Relaxed structures: Ru(0001) on Ga2O3(01−12) (corundum structure)

The metal film is strained to fit the substrate, and the learned potential PET-MAD placed it. DFT then relaxed the substrate's upper half and the film's two nearest planes, with the rest of the film rigid.

The substrate's slab alone (36 Ga and 54 O atoms), relaxed in r2SCAN+rVV10:
90
Lattice="4.9745 5.311 0 -9.949 5.311 0 0 0 28.962" pbc="T T F"
O 0.738 1.563 5.5
O -3.229 4.218 5.5
O 1.745 4.218 5.5
O -4.236 6.874 5.5
O 0.738 6.874 5.5
O -3.229 9.529 5.5
Ga -4.812 3.334 5.912
Ga 0.163 3.334 5.912
Ga -7.628 5.989 5.912
Ga -2.653 5.989 5.912
Ga 2.321 5.989 5.912
Ga -4.812 8.645 5.912
O -1.526 2.147 6.481
O -5.939 4.802 6.48
O -0.965 4.802 6.48
O 4.01 4.802 6.48
O -6.5 7.458 6.481
O -1.526 7.458 6.481
Ga -0.039 0.983 7.292
Ga -2.451 3.638 7.292
Ga 2.523 3.638 7.292
Ga -5.013 6.294 7.292
Ga -0.039 6.294 7.292
Ga -2.451 8.949 7.292
O -4.201 2.899 7.727
O 0.774 2.899 7.727
O -8.238 5.555 7.727
O -3.264 5.555 7.727
O 1.711 5.555 7.727
O -4.201 8.21 7.727
O -0.767 1.14 9.079
O -6.696 3.795 9.079
O -1.721 3.795 9.079
O 3.253 3.795 9.079
O -5.742 6.451 9.079
O -0.767 6.451 9.079
Ga -4.972 3.031 9.455
Ga 0.002 3.031 9.455
Ga -7.466 5.686 9.455
Ga -2.491 5.686 9.455
Ga 2.483 5.686 9.455
Ga -4.972 8.342 9.455
O 1.51 1.841 10.206
O -3.998 4.496 10.206
O 0.977 4.496 10.206
O -3.464 7.152 10.206
O 1.51 7.152 10.206
O -3.998 9.807 10.206
Ga 0.002 0.653 10.953
Ga -2.492 3.308 10.953
Ga 2.483 3.309 10.953
Ga -4.972 5.964 10.953
Ga 0.002 5.964 10.953
Ga -2.492 8.62 10.953
O -0.768 2.545 11.328
O -6.696 5.2 11.328
O -1.721 5.2 11.328
O 3.253 5.2 11.328
O -5.742 7.856 11.328
O -0.768 7.856 11.328
O -3.263 3.44 12.68
O 1.711 3.44 12.68
O -9.176 6.096 12.68
O -4.202 6.096 12.68
O 0.773 6.096 12.68
O -3.264 8.751 12.68
Ga -5.014 2.702 13.114
Ga -0.039 2.702 13.114
Ga -7.427 5.358 13.114
Ga -2.452 5.358 13.114
Ga 2.522 5.358 13.114
Ga -5.014 8.013 13.114
O -1.526 1.538 13.925
O -5.94 4.193 13.926
O -0.965 4.193 13.926
O -6.501 6.849 13.925
O -1.526 6.849 13.925
O -5.94 9.504 13.926
Ga 0.162 0.351 14.493
Ga -2.653 3.007 14.493
Ga 2.321 3.007 14.493
Ga -4.813 5.662 14.493
Ga 0.162 5.662 14.493
Ga -2.653 8.318 14.493
O 0.737 2.124 14.905
O -8.204 4.779 14.905
O -3.229 4.779 14.905
O 1.745 4.779 14.905
O -4.237 7.435 14.905
O 0.737 7.435 14.905

The strained film alone (52 Ru atoms), relaxed in r2SCAN+rVV10:
52
Lattice="4.9745 5.311 0 -9.949 5.311 0 0 0 28.962" pbc="T T F"
Ru -0.55 1.398 17.105
Ru -4.759 3.032 17.105
Ru -2.081 3.441 17.105
Ru 0.598 3.849 17.105
Ru 3.276 4.258 17.105
Ru -6.29 5.075 17.105
Ru -3.611 5.483 17.105
Ru -0.933 5.892 17.105
Ru 1.746 6.3 17.105
Ru -7.821 7.118 17.105
Ru -5.142 7.526 17.105
Ru -2.463 7.935 17.105
Ru -3.994 9.977 17.105
Ru -3.319 2.516 19.181
Ru -0.64 2.925 19.181
Ru 2.038 3.333 19.181
Ru -7.528 4.15 19.181
Ru -4.849 4.559 19.181
Ru -2.171 4.967 19.181
Ru 0.508 5.376 19.181
Ru 3.186 5.784 19.181
Ru -9.059 6.193 19.181
Ru -6.38 6.601 19.181
Ru -3.701 7.01 19.181
Ru -1.023 7.418 19.181
Ru -5.232 9.053 19.181
Ru -0.541 1.404 21.33
Ru -4.751 3.038 21.33
Ru -2.072 3.446 21.33
Ru 0.607 3.855 21.33
Ru 3.285 4.263 21.33
Ru -6.281 5.08 21.33
Ru -3.603 5.489 21.33
Ru -0.924 5.898 21.33
Ru 1.754 6.306 21.33
Ru -7.812 7.123 21.33
Ru -5.133 7.532 21.33
Ru -2.455 7.94 21.33
Ru -3.985 9.983 21.33
Ru -3.348 2.493 23.458
Ru -0.669 2.902 23.458
Ru 2.01 3.31 23.458
Ru -7.557 4.127 23.458
Ru -4.878 4.536 23.458
Ru -2.2 4.944 23.458
Ru 0.479 5.353 23.458
Ru 3.158 5.761 23.458
Ru -9.087 6.17 23.458
Ru -6.409 6.578 23.458
Ru -3.73 6.987 23.458
Ru -1.052 7.395 23.458
Ru -5.261 9.03 23.458
